Relaxed structures from a DFT study of Pd on Ni's site at the antiphase boundary on (112) in NiAl (Pm-3m)

They can include metastable forms and reference structures, such as a clean host or a free molecule. Learned potentials proposed many of the starting structures, and made any amorphous part.

A guest at one site (Al84Ni83Pd), relaxed in r2SCAN:
168
Lattice="8.1003 0 0 0 9.9208 0 -2.0251 -2.4997 24.6949" pbc="T T T"
Al 2.025 0.83 0.506
Al 6.075 0.831 0.506
Ni 2.025 3.311 0.509
Ni 6.075 3.312 0.509
Al 2.025 5.792 0.506
Al 6.075 5.792 0.505
Ni 2.025 8.272 0.51
Ni 6.075 8.272 0.509
Ni 4.051 1.65 1.673
Ni 0 1.653 1.673
Al 0 4.133 1.672
Al 4.05 4.132 1.672
Ni 0 6.613 1.672
Ni 4.051 6.611 1.674
Al 0 9.093 1.673
Al 4.05 9.091 1.674
Ni 2.026 -0.006 2.843
Ni 6.075 -0.005 2.843
Al 2.026 2.473 2.839
Al 6.076 2.474 2.839
Ni 2.026 4.955 2.842
Ni 6.074 4.955 2.841
Al 2.026 7.434 2.841
Al 6.075 7.434 2.841
Al 0 0.817 4.007
Al 4.05 0.814 4.009
Ni 0 3.294 4.001
Ni 4.051 3.291 4.001
Al 0 5.778 4.004
Al 4.05 5.776 4.01
Ni 0 8.255 4.003
Ni 4.051 8.251 4.006
Ni 2.025 1.642 5.175
Ni 6.076 1.643 5.175
Al 2.027 4.123 5.17
Al 6.074 4.124 5.17
Ni 2.026 6.602 5.18
Ni 6.075 6.602 5.18
Al 2.027 9.082 5.172
Al 6.075 9.082 5.172
Ni 0 -0.013 6.338
Ni 4.051 -0.015 6.345
Al 0 2.463 6.345
Al 4.05 2.462 6.346
Ni 4.051 4.948 6.347
Ni 0.001 4.954 6.33
Al 0 7.424 6.346
Al 4.051 7.421 6.354
Al 2.023 0.808 7.505
Al 6.078 0.808 7.505
Ni 2.025 3.297 7.488
Ni 6.076 3.297 7.488
Al 2.027 5.772 7.516
Al 6.074 5.772 7.516
Ni 2.023 8.252 7.495
Ni 6.078 8.252 7.495
Al 0 -0.873 8.682
Ni 0.001 1.61 8.702
Ni 4.05 1.602 8.699
Al 0 4.107 8.653
Al 4.051 4.089 8.689
Ni 0.001 6.588 8.708
Ni 4.05 6.574 8.725
Al 4.05 9.04 8.688
Ni 2.026 -0.002 9.796
Ni 6.075 -0.003 9.795
Al 2.063 2.497 9.794
Al 6.038 2.496 9.794
Ni 2.023 4.962 9.811
Ni 6.078 4.962 9.81
Al 2.026 7.478 9.828
Al 6.074 7.478 9.828
Al 0 0.608 10.978
Al 4.051 0.649 10.976
Al 4.051 5.608 10.994
Al 0 5.694 10.978
Ni 4.051 3.114 11.087
Pd 0 3.155 11.115
Ni 0 8.102 11.103
Ni 4.051 8.084 11.094
Ni 2.034 -0.631 12.276
Ni 6.066 -0.63 12.276
Ni 2.103 4.354 12.316
Ni 5.997 4.355 12.316
Al 2.036 1.833 12.408
Al 6.064 1.834 12.408
Al 2.038 6.806 12.398
Al 6.062 6.807 12.398
Al 0 -0.055 13.549
Al 4.05 -0.015 13.549
Al 0 4.898 13.54
Ni 4.05 2.513 13.571
Al 4.05 4.962 13.588
Ni 0 7.413 13.566
Ni 4.05 7.472 13.58
Ni 0 2.433 13.662
Ni 2.024 0.864 14.664
Ni 6.076 0.865 14.663
Al 2.028 3.359 14.696
Al 6.072 3.359 14.696
Ni 2.017 5.832 14.661
Ni 6.083 5.832 14.66
Al 2.021 8.32 14.685
Al 6.079 8.32 14.685
Ni 0 -0.829 15.886
Ni 4.05 -0.802 15.871
Al 0 1.65 15.895
Al 4.05 1.675 15.861
Ni 0 4.135 15.884
Ni 4.05 4.15 15.895
Al 0 6.62 15.862
Al 4.05 6.638 15.864
Al 2.025 0.014 17.027
Al 6.074 0.014 17.027
Ni 2.028 2.491 17.038
Ni 6.072 2.491 17.037
Al 2.023 4.977 17.026
Al 6.076 4.977 17.026
Ni 2.022 7.448 17.025
Ni 6.078 7.449 17.025
Al 0 -1.65 18.204
Al 4.05 -1.642 18.197
Ni -0.001 0.83 18.21
Ni 4.05 0.838 18.195
Al 0 3.313 18.207
Al 4.05 3.317 18.208
Ni 0 5.789 18.197
Ni 4.05 5.799 18.194
Ni 2.024 -0.815 19.372
Ni 6.075 -0.814 19.372
Al 2.026 1.662 19.369
Al 6.074 1.662 19.369
Ni 2.023 4.147 19.373
Ni 6.076 4.147 19.372
Al 2.025 6.623 19.364
Al 6.075 6.624 19.364
Al 0 0.003 20.539
Al 4.05 0.005 20.534
Ni 0 2.483 20.535
Ni 4.05 2.485 20.535
Al 0 4.965 20.536
Al 4.05 4.967 20.534
Ni 0 7.443 20.535
Ni 4.05 7.446 20.529
Al 2.025 -1.654 21.702
Al 6.075 -1.654 21.701
Ni 2.025 0.827 21.705
Ni 6.074 0.827 21.704
Al 2.025 3.307 21.702
Al 6.075 3.307 21.702
Ni 2.024 5.788 21.701
Ni 6.075 5.788 21.701
Ni 0 -0.834 22.867
Ni 4.05 -0.833 22.865
Al 0 1.647 22.87
Al 4.05 1.647 22.87
Ni 0 4.126 22.865
Ni 4.05 4.127 22.865
Al 0 6.607 22.87
Al 4.05 6.608 22.868
Al 2.025 -0.012 24.036
Al 6.075 -0.011 24.035
Ni 2.025 2.469 24.035
Ni 6.075 2.47 24.035
Al 2.025 4.949 24.035
Al 6.075 4.95 24.034
Ni 2.025 7.429 24.036
Ni 6.075 7.43 24.034

A guest at one site (Al84Ni83Pd), relaxed in r2SCAN:
168
Lattice="8.1003 0 0 0 9.9208 0 -2.0251 -2.4997 24.6949" pbc="T T T"
Al 2.025 0.834 0.504
Al 6.075 0.833 0.504
Ni 2.025 3.316 0.509
Ni 6.075 3.313 0.507
Al 2.025 5.794 0.505
Al 6.075 5.793 0.505
Ni 2.025 8.274 0.508
Ni 6.075 8.274 0.508
Ni 0 1.656 1.672
Ni 4.051 1.654 1.671
Al 0 4.136 1.673
Al 4.051 4.136 1.673
Ni 0 6.616 1.672
Ni 4.051 6.616 1.673
Al 0 9.097 1.672
Al 4.05 9.096 1.672
Ni 2.025 0 2.841
Ni 6.075 0.001 2.839
Al 2.026 2.48 2.836
Al 6.075 2.48 2.839
Ni 2.025 4.961 2.844
Ni 6.075 4.96 2.843
Al 2.025 7.439 2.838
Al 6.076 7.439 2.84
Al -0.001 0.823 4.008
Al 4.051 0.823 4.008
Ni 0 3.298 4.004
Ni 4.051 3.298 4.005
Al -0.001 5.782 4.009
Al 4.052 5.782 4.009
Ni 0.001 8.26 4.001
Ni 4.05 8.259 4.001
Ni 2.026 1.655 5.166
Ni 6.076 1.655 5.178
Al 2.025 4.13 5.175
Al 6.076 4.134 5.174
Ni 2.026 6.605 5.172
Ni 6.076 6.616 5.179
Al 2.025 9.091 5.17
Al 6.076 9.095 5.17
Ni 0.004 0 6.344
Ni 4.047 0 6.344
Ni 0.003 4.958 6.346
Ni 4.048 4.958 6.346
Al 0.004 7.432 6.346
Al 4.047 7.432 6.346
Al 0 2.475 6.354
Al 4.051 2.476 6.354
Al 2.025 0.841 7.486
Al 6.075 0.832 7.504
Ni 2.025 3.309 7.504
Ni 6.076 3.315 7.498
Al 2.025 5.784 7.512
Al 6.076 5.785 7.51
Ni 2.025 8.265 7.49
Ni 6.076 8.26 7.482
Al -0.026 -0.873 8.669
Al 4.077 -0.873 8.669
Ni -0.006 1.645 8.722
Ni 4.057 1.645 8.722
Al 0 4.106 8.693
Al 4.051 4.106 8.694
Ni 0.001 6.59 8.716
Ni 4.05 6.59 8.715
Ni 6.076 -0.009 9.764
Al 6.076 2.532 9.831
Ni 2.025 5.008 9.819
Ni 6.075 4.976 9.793
Al 2.025 7.445 9.827
Al 6.076 7.482 9.823
Pd 2.025 0.044 9.9
Al 2.026 2.613 9.854
Al -0.109 0.69 11.021
Al 4.159 0.69 11.021
Al -0.017 5.631 10.984
Al 4.067 5.631 10.984
Ni -0.02 3.144 11.111
Ni 4.071 3.143 11.111
Ni -0.006 8.103 11.099
Ni 4.056 8.103 11.098
Ni 6.075 -0.601 12.272
Ni 2.025 4.278 12.274
Ni 6.075 4.366 12.269
Ni 2.026 -0.725 12.417
Al 2.025 1.777 12.388
Al 6.075 1.89 12.429
Al 2.025 6.747 12.395
Al 6.075 6.824 12.393
Al 0.002 4.903 13.54
Al 4.047 4.903 13.54
Al -0.006 -0.054 13.566
Al 4.056 -0.053 13.566
Ni 0.015 2.453 13.573
Ni 4.035 2.454 13.574
Ni 0.009 7.424 13.568
Ni 4.04 7.424 13.567
Ni 6.075 5.826 14.64
Ni 2.025 0.844 14.671
Ni 6.075 0.862 14.661
Al 2.025 3.333 14.681
Al 6.075 3.357 14.688
Ni 2.025 5.793 14.661
Al 2.025 8.285 14.713
Al 6.075 8.309 14.686
Ni -0.003 -0.831 15.89
Ni 4.052 -0.83 15.89
Al -0.002 1.654 15.864
Al 4.052 1.654 15.864
Ni 0.004 4.13 15.873
Ni 4.046 4.131 15.873
Al -0.001 6.612 15.857
Al 4.051 6.612 15.857
Al 2.025 0 17.03
Al 6.075 0.008 17.026
Ni 2.025 2.471 17.023
Ni 6.075 2.485 17.025
Al 2.025 4.96 17.023
Al 6.075 4.969 17.015
Ni 2.025 7.433 17.035
Ni 6.075 7.44 17.025
Al -0.001 -1.656 18.204
Al 4.05 -1.656 18.204
Ni 0 0.826 18.197
Ni 4.049 0.826 18.197
Al 0 3.307 18.198
Al 4.049 3.307 18.198
Ni 0 5.786 18.193
Ni 4.049 5.786 18.192
Ni 2.025 -0.822 19.373
Ni 6.075 -0.821 19.371
Al 2.025 1.655 19.364
Al 6.075 1.657 19.362
Ni 2.025 4.138 19.368
Ni 6.075 4.141 19.364
Al 2.025 6.613 19.366
Al 6.075 6.615 19.362
Al -0.001 -0.001 20.533
Al 4.05 -0.001 20.533
Ni 0 2.479 20.529
Ni 4.049 2.479 20.529
Al 0 4.959 20.531
Al 4.05 4.959 20.531
Ni -0.001 7.438 20.532
Ni 4.05 7.438 20.532
Al 2.025 -1.658 21.701
Al 6.075 -1.658 21.7
Ni 2.025 0.822 21.7
Ni 6.075 0.824 21.7
Al 2.025 3.303 21.699
Al 6.075 3.303 21.698
Ni 2.025 5.784 21.702
Ni 6.075 5.783 21.699
Ni 0 -0.836 22.863
Ni 4.051 -0.836 22.864
Al 0 1.645 22.867
Al 4.05 1.645 22.867
Ni 0 4.125 22.863
Ni 4.051 4.124 22.863
Al -0.001 6.605 22.868
Al 4.051 6.605 22.868
Al 2.025 -0.011 24.033
Al 6.076 -0.01 24.033
Ni 2.025 2.469 24.033
Ni 6.075 2.47 24.033
Al 2.025 4.949 24.034
Al 6.075 4.95 24.033
Ni 2.025 7.429 24.033
Ni 6.075 7.43 24.034

A guest at one site (Al84Ni83Pd), relaxed in r2SCAN:
168
Lattice="8.1003 0 0 0 9.9208 0 -2.0251 -2.4997 24.6949" pbc="T T T"
Al 2.025 0.836 0.504
Al 6.076 0.836 0.503
Ni 2.026 3.317 0.506
Ni 6.074 3.317 0.506
Al 2.026 5.797 0.504
Al 6.074 5.797 0.503
Ni 2.025 8.278 0.509
Ni 6.075 8.278 0.508
Ni 0 1.662 1.672
Ni 4.051 1.661 1.67
Al 0 4.144 1.665
Al 4.05 4.142 1.672
Ni 0 6.622 1.669
Ni 4.051 6.622 1.676
Al 0 9.102 1.672
Al 4.05 9.102 1.672
Ni 2.024 0.007 2.842
Ni 6.077 0.007 2.842
Al 2.027 2.487 2.838
Al 6.074 2.487 2.838
Ni 2.025 4.968 2.843
Ni 6.075 4.968 2.842
Al 2.025 7.447 2.841
Al 6.076 7.447 2.841
Al 0 0.834 4.011
Al 4.05 0.834 4.003
Ni 0 3.317 3.983
Ni 4.051 3.311 4.006
Al 0 5.797 4.009
Al 4.05 5.795 4.012
Ni 0 8.269 4.003
Ni 4.051 8.269 4.005
Ni 2.031 1.666 5.176
Ni 6.071 1.666 5.176
Al 2.026 4.148 5.177
Al 6.075 4.148 5.177
Ni 2.024 6.627 5.181
Ni 6.078 6.627 5.181
Al 2.019 9.104 5.174
Al 6.082 9.104 5.174
Ni 4.051 0.001 6.321
Al 0 2.516 6.302
Ni 0 4.987 6.347
Ni 4.051 4.982 6.348
Ni 0.001 0.022 6.358
Al 4.051 2.496 6.357
Al 0 7.457 6.358
Al 4.051 7.45 6.356
Al 2.077 0.833 7.497
Al 6.023 0.833 7.497
Ni 2.032 3.336 7.511
Ni 6.07 3.336 7.511
Al 2.027 5.815 7.518
Al 6.073 5.815 7.518
Ni 2.029 8.291 7.508
Ni 6.072 8.291 7.508
Al 4.05 -0.829 8.7
Pd 0 1.664 8.733
Ni 4.05 1.674 8.742
Al 4.051 4.142 8.697
Al 0 4.185 8.696
Ni 0 6.619 8.74
Ni 4.05 6.627 8.73
Al 0 9.035 8.71
Ni 2.037 0.06 9.821
Ni 6.063 0.06 9.82
Ni 2.029 5.044 9.811
Ni 6.071 5.045 9.811
Al 2.032 7.538 9.846
Al 6.068 7.538 9.846
Al 2.072 2.615 9.885
Al 6.029 2.615 9.885
Al 4.05 0.684 10.997
Al 0 5.616 11
Al 4.05 5.647 10.993
Al 0 0.622 11.056
Ni 0 3.122 11.146
Ni 0 8.073 11.116
Ni 4.05 8.115 11.12
Ni 4.05 3.158 11.16
Ni 2.013 -0.658 12.279
Ni 6.087 -0.658 12.278
Ni 2.017 4.308 12.265
Ni 6.084 4.308 12.265
Al 2.022 1.809 12.403
Al 6.079 1.809 12.403
Al 2.02 6.772 12.389
Al 6.08 6.772 12.389
Al 4.05 -0.087 13.537
Al 0 4.875 13.544
Al 4.05 4.871 13.531
Al 0 -0.085 13.575
Ni 0 2.425 13.585
Ni 4.05 2.42 13.581
Ni 0 7.393 13.573
Ni 4.05 7.386 13.562
Ni 2.027 5.786 14.645
Ni 6.073 5.787 14.646
Ni 2.03 0.826 14.658
Ni 6.07 0.826 14.658
Al 2.026 3.32 14.681
Al 6.074 3.32 14.682
Al 2.027 8.277 14.681
Al 6.073 8.277 14.681
Ni 0 -0.858 15.883
Ni 4.05 -0.851 15.869
Al 0 1.628 15.865
Al 4.05 1.63 15.862
Ni 0 4.105 15.872
Ni 4.05 4.11 15.868
Al 0 6.588 15.855
Al 4.05 6.591 15.852
Al 2.026 -0.016 17.021
Al 6.074 -0.016 17.021
Ni 2.025 2.459 17.024
Ni 6.074 2.459 17.024
Al 2.025 4.946 17.015
Al 6.075 4.946 17.015
Ni 2.025 7.419 17.021
Ni 6.074 7.418 17.021
Al 0 -1.673 18.199
Al 4.05 -1.67 18.194
Ni -0.001 0.807 18.194
Ni 4.05 0.811 18.193
Al 0 3.289 18.196
Al 4.05 3.292 18.194
Ni 0 5.768 18.189
Ni 4.05 5.772 18.187
Ni 2.025 -0.834 19.368
Ni 6.074 -0.834 19.366
Al 2.025 1.642 19.36
Al 6.075 1.642 19.36
Ni 2.025 4.126 19.364
Ni 6.075 4.127 19.364
Al 2.025 6.602 19.359
Al 6.075 6.603 19.358
Al -0.001 -0.011 20.53
Al 4.05 -0.01 20.53
Ni 0 2.468 20.527
Ni 4.05 2.47 20.526
Al 0 4.949 20.529
Al 4.05 4.951 20.527
Ni 0 7.428 20.528
Ni 4.05 7.43 20.526
Al 2.025 -1.665 21.698
Al 6.075 -1.665 21.697
Ni 2.025 0.816 21.697
Ni 6.075 0.817 21.698
Al 2.025 3.296 21.696
Al 6.075 3.297 21.696
Ni 2.025 5.776 21.697
Ni 6.075 5.777 21.696
Ni 0 -0.84 22.861
Ni 4.051 -0.839 22.861
Al 0 1.641 22.865
Al 4.05 1.642 22.864
Ni 0 4.121 22.861
Ni 4.05 4.121 22.86
Al 0 6.601 22.866
Al 4.05 6.602 22.865
Al 2.025 -0.011 24.031
Al 6.075 -0.011 24.031
Ni 2.025 2.469 24.031
Ni 6.075 2.471 24.03
Al 2.025 4.949 24.033
Al 6.075 4.95 24.031
Ni 2.025 7.429 24.032
Ni 6.075 7.431 24.032

A guest at one site (Al84Ni83Pd), relaxed in r2SCAN:
168
Lattice="8.1003 0 0 0 9.9208 0 -2.0251 -2.4997 24.6949" pbc="T T T"
Al 2.025 0.781 0.508
Al 6.075 0.834 0.508
Pd 2.025 3.318 0.512
Ni 6.075 3.319 0.513
Al 6.075 5.802 0.51
Al 2.025 5.855 0.51
Ni 2.025 8.279 0.514
Ni 6.075 8.279 0.513
Ni -0.007 1.665 1.685
Ni 4.057 1.665 1.685
Al -0.049 4.17 1.714
Al 4.1 4.17 1.714
Ni -0.003 6.634 1.686
Ni 4.054 6.634 1.686
Al -0.003 9.109 1.682
Al 4.053 9.109 1.682
Ni 2.025 0.011 2.859
Ni 6.075 0.018 2.858
Al 2.025 2.475 2.915
Al 6.076 2.496 2.858
Ni 2.025 4.979 2.864
Ni 6.075 4.999 2.883
Al 2.026 7.456 2.857
Al 6.076 7.464 2.855
Al -0.001 0.844 4.028
Al 4.052 0.844 4.028
Ni -0.003 3.322 4.031
Ni 4.054 3.322 4.031
Al 0.006 5.81 4.034
Al 4.045 5.81 4.034
Ni 0.002 8.284 4.021
Ni 4.049 8.284 4.021
Ni 2.026 1.668 5.223
Ni 6.076 1.678 5.199
Al 2.026 4.157 5.198
Al 6.076 4.158 5.201
Ni 2.026 6.641 5.203
Ni 6.076 6.64 5.197
Al 2.025 9.116 5.194
Al 6.076 9.119 5.192
Ni 0.001 0.027 6.368
Ni 4.05 0.027 6.368
Al -0.001 2.5 6.376
Al 4.052 2.5 6.376
Ni 0.001 4.988 6.371
Ni 4.05 4.988 6.371
Al 0 7.462 6.371
Al 4.051 7.462 6.371
Al 2.025 0.85 7.541
Al 6.075 0.853 7.533
Ni 2.025 3.335 7.52
Ni 6.076 3.337 7.521
Al 2.025 5.813 7.535
Al 6.075 5.815 7.533
Ni 2.025 8.295 7.518
Ni 6.076 8.298 7.514
Al 0 -0.837 8.708
Al 4.051 -0.837 8.709
Ni -0.001 1.655 8.741
Ni 4.052 1.655 8.741
Al 0 4.124 8.71
Al 4.05 4.123 8.71
Ni 0 6.615 8.737
Ni 4.051 6.615 8.738
Ni 2.025 0.049 9.822
Ni 6.075 0.054 9.82
Al 2.025 2.564 9.847
Al 6.075 2.567 9.848
Ni 2.025 5.011 9.82
Ni 6.075 5.015 9.82
Al 2.025 7.524 9.845
Al 6.076 7.527 9.845
Al 0 0.672 10.994
Al 4.05 0.672 10.994
Al 0 5.634 10.993
Al 4.05 5.633 10.993
Ni 0.001 3.141 11.111
Ni 4.05 3.141 11.112
Ni 0.001 8.102 11.109
Ni 4.05 8.101 11.11
Ni 2.025 -0.657 12.271
Ni 6.075 -0.658 12.269
Ni 2.025 4.304 12.269
Ni 6.075 4.302 12.269
Al 2.025 1.811 12.387
Al 6.075 1.81 12.387
Al 2.025 6.772 12.387
Al 6.075 6.771 12.386
Al -0.001 -0.082 13.535
Al 4.05 -0.083 13.534
Al 0 4.879 13.533
Al 4.05 4.878 13.534
Ni 0 2.431 13.56
Ni 4.05 2.43 13.56
Ni 0 7.392 13.559
Ni 4.05 7.39 13.561
Ni 2.025 0.828 14.641
Ni 6.075 0.828 14.642
Ni 2.025 5.789 14.642
Ni 6.075 5.789 14.642
Al 2.025 3.321 14.67
Al 6.075 3.321 14.67
Al 2.025 8.281 14.671
Al 6.075 8.28 14.671
Al 0 1.631 15.845
Al 4.05 1.63 15.845
Al 0 6.592 15.846
Al 4.05 6.59 15.848
Ni -0.001 -0.851 15.862
Ni 4.05 -0.853 15.863
Ni 0 4.111 15.861
Ni 4.05 4.107 15.862
Al 2.025 -0.016 17.006
Al 6.075 -0.016 17.006
Ni 2.026 2.457 17.008
Ni 6.073 2.457 17.008
Al 2.026 4.945 17.007
Al 6.074 4.945 17.007
Ni 2.025 7.418 17.012
Ni 6.075 7.418 17.012
Al -0.001 -1.673 18.184
Al 4.05 -1.675 18.185
Ni 0 0.808 18.177
Ni 4.05 0.806 18.176
Al 0 3.29 18.177
Al 4.05 3.287 18.185
Ni -0.001 5.769 18.179
Ni 4.05 5.766 18.184
Al 2.026 1.638 19.345
Al 6.074 1.638 19.345
Al 2.025 6.597 19.35
Al 6.074 6.597 19.35
Ni 2.024 -0.839 19.352
Ni 6.076 -0.839 19.352
Ni 2.025 4.121 19.355
Ni 6.075 4.121 19.355
Al 0 -0.016 20.515
Al 4.05 -0.017 20.513
Ni 0 2.472 20.494
Ni 4.05 2.462 20.518
Al 0 4.946 20.519
Al 4.05 4.943 20.522
Ni 0 7.421 20.514
Ni 4.05 7.421 20.519
Al 2.019 -1.676 21.684
Al 6.081 -1.676 21.684
Ni 2.029 0.809 21.681
Ni 6.071 0.809 21.681
Al 2.026 3.291 21.689
Al 6.074 3.291 21.689
Ni 2.023 5.768 21.691
Ni 6.076 5.768 21.691
Ni 4.05 -0.866 22.83
Al 0 1.658 22.8
Ni 0 -0.845 22.851
Al 4.05 1.636 22.858
Ni 0 4.122 22.855
Ni 4.05 4.115 22.857
Al 0 6.597 22.86
Al 4.05 6.589 22.861
Al 2.075 -0.036 24.001
Al 6.025 -0.036 24.001
Ni 2.032 2.469 24.03
Ni 6.068 2.469 24.03
Al 2.028 4.946 24.033
Al 6.072 4.946 24.033
Ni 2.029 7.42 24.029
Ni 6.071 7.42 24.029

A guest at one site (Al84Ni83Pd), relaxed in r2SCAN:
168
Lattice="8.1003 0 0 0 9.9208 0 -2.0251 -2.4997 24.6949" pbc="T T T"
Al 2.022 0.843 0.512
Al 6.078 0.843 0.512
Ni 2.018 3.321 0.519
Ni 6.081 3.321 0.519
Al 1.976 5.824 0.545
Al 6.125 5.825 0.545
Ni 2.021 8.29 0.521
Ni 6.079 8.29 0.521
Ni 0 1.671 1.686
Ni 4.05 1.664 1.687
Al 4.05 4.129 1.747
Al 0 4.151 1.688
Ni 4.051 6.631 1.692
Ni 0 6.651 1.711
Al 0 9.119 1.686
Al 4.05 9.111 1.687
Ni 2.027 0.021 2.857
Ni 6.074 0.021 2.857
Al 2.024 2.497 2.857
Al 6.077 2.497 2.857
Ni 2.021 4.981 2.867
Ni 6.079 4.981 2.868
Al 2.031 7.463 2.862
Al 6.07 7.463 2.862
Al 0 0.846 4.026
Al 4.05 0.843 4.029
Ni 0 3.322 4.022
Ni 4.05 3.311 4.047
Al 0 5.806 4.035
Al 4.05 5.805 4.033
Ni 0 8.284 4.021
Ni 4.05 8.284 4.026
Ni 2.026 1.677 5.198
Ni 6.076 1.676 5.198
Al 2.024 4.156 5.197
Al 6.077 4.156 5.197
Ni 2.027 6.637 5.201
Ni 6.075 6.637 5.2
Al 2.025 9.118 5.192
Al 6.076 9.118 5.192
Ni 0 0.026 6.363
Ni 4.051 0.023 6.368
Al 0 2.499 6.371
Al 4.05 2.495 6.379
Ni 0 4.986 6.371
Ni 4.051 4.983 6.37
Al 0 7.461 6.37
Al 4.051 7.458 6.372
Al 2.024 0.852 7.532
Al 6.077 0.851 7.532
Ni 2.024 3.335 7.518
Ni 6.077 3.335 7.518
Al 2.025 5.813 7.533
Al 6.075 5.812 7.533
Ni 2.025 8.295 7.515
Ni 6.076 8.295 7.515
Al 0 -0.837 8.706
Al 4.051 -0.839 8.708
Ni 0 1.655 8.737
Ni 4.051 1.652 8.738
Al 0 4.123 8.709
Al 4.051 4.121 8.709
Ni 0 6.615 8.736
Ni 4.051 6.613 8.737
Ni 2.025 0.051 9.818
Ni 6.076 0.052 9.819
Al 2.025 2.563 9.844
Al 6.076 2.564 9.846
Ni 2.025 5.012 9.819
Ni 6.075 5.012 9.819
Al 2.025 7.525 9.843
Al 6.076 7.525 9.844
Al 0.001 0.672 10.991
Al 4.05 0.67 10.992
Al 0 5.634 10.991
Al 4.05 5.631 10.992
Ni 0.001 3.141 11.109
Ni 4.05 3.139 11.108
Ni 0.001 8.102 11.108
Ni 4.05 8.099 11.108
Ni 2.025 -0.658 12.269
Ni 6.075 -0.661 12.269
Ni 2.026 4.303 12.269
Ni 6.074 4.3 12.267
Al 2.025 1.81 12.385
Al 6.075 1.808 12.386
Al 2.026 6.772 12.384
Al 6.075 6.769 12.386
Al -0.001 -0.083 13.533
Al 4.05 -0.083 13.534
Al -0.001 4.878 13.531
Al 4.05 4.878 13.532
Ni 0 2.429 13.558
Ni 4.05 2.43 13.558
Ni 0 7.39 13.558
Ni 4.05 7.391 13.559
Ni 2.025 0.828 14.64
Ni 6.075 0.826 14.641
Ni 2.025 5.79 14.639
Ni 6.075 5.787 14.64
Al 2.025 3.32 14.668
Al 6.075 3.319 14.668
Al 2.025 8.281 14.669
Al 6.075 8.279 14.671
Al 0 1.629 15.844
Al 4.05 1.629 15.844
Al -0.001 6.59 15.845
Al 4.051 6.59 15.845
Ni 0 -0.853 15.861
Ni 4.05 -0.853 15.862
Ni -0.002 4.107 15.858
Ni 4.051 4.107 15.859
Al 2.025 -0.017 17.005
Al 6.075 -0.019 17.006
Ni 2.025 2.458 17.007
Ni 6.075 2.455 17.006
Al 2.025 4.946 16.998
Al 6.075 4.943 17.006
Ni 2.025 7.418 17.009
Ni 6.075 7.416 17.014
Al -0.001 -1.676 18.184
Al 4.051 -1.676 18.185
Ni 0.001 0.805 18.176
Ni 4.049 0.804 18.176
Al -0.002 3.286 18.18
Al 4.052 3.286 18.18
Ni 0 5.765 18.179
Ni 4.049 5.765 18.179
Al 2.025 1.637 19.344
Al 6.075 1.635 19.342
Ni 2.025 4.13 19.33
Al 2.025 6.599 19.348
Ni 2.025 -0.843 19.35
Ni 6.075 -0.842 19.356
Ni 6.075 4.12 19.355
Al 6.075 6.596 19.351
Al 0.005 -0.021 20.515
Al 4.045 -0.021 20.515
Ni -0.004 2.461 20.509
Ni 4.054 2.461 20.51
Al -0.002 4.945 20.52
Al 4.051 4.945 20.52
Ni 0.001 7.421 20.519
Ni 4.048 7.421 20.519
Al 2.025 3.313 21.63
Al 2.025 -1.669 21.69
Al 6.075 -1.677 21.691
Ni 2.025 0.81 21.685
Ni 6.075 0.79 21.665
Al 6.075 3.291 21.689
Ni 2.025 5.778 21.689
Ni 6.075 5.771 21.691
Al -0.05 1.617 22.832
Al 4.099 1.617 22.832
Ni -0.004 -0.849 22.856
Ni 4.054 -0.849 22.856
Ni -0.006 4.121 22.857
Ni 4.057 4.121 22.858
Al -0.003 6.599 22.864
Al 4.053 6.599 22.864
Al 2.025 -0.066 24.034
Al 6.075 -0.013 24.035
Pd 2.025 2.471 24.036
Ni 6.075 2.471 24.036
Al 2.025 5.008 24.038
Al 6.075 4.955 24.036
Ni 2.025 7.431 24.036
Ni 6.075 7.431 24.036
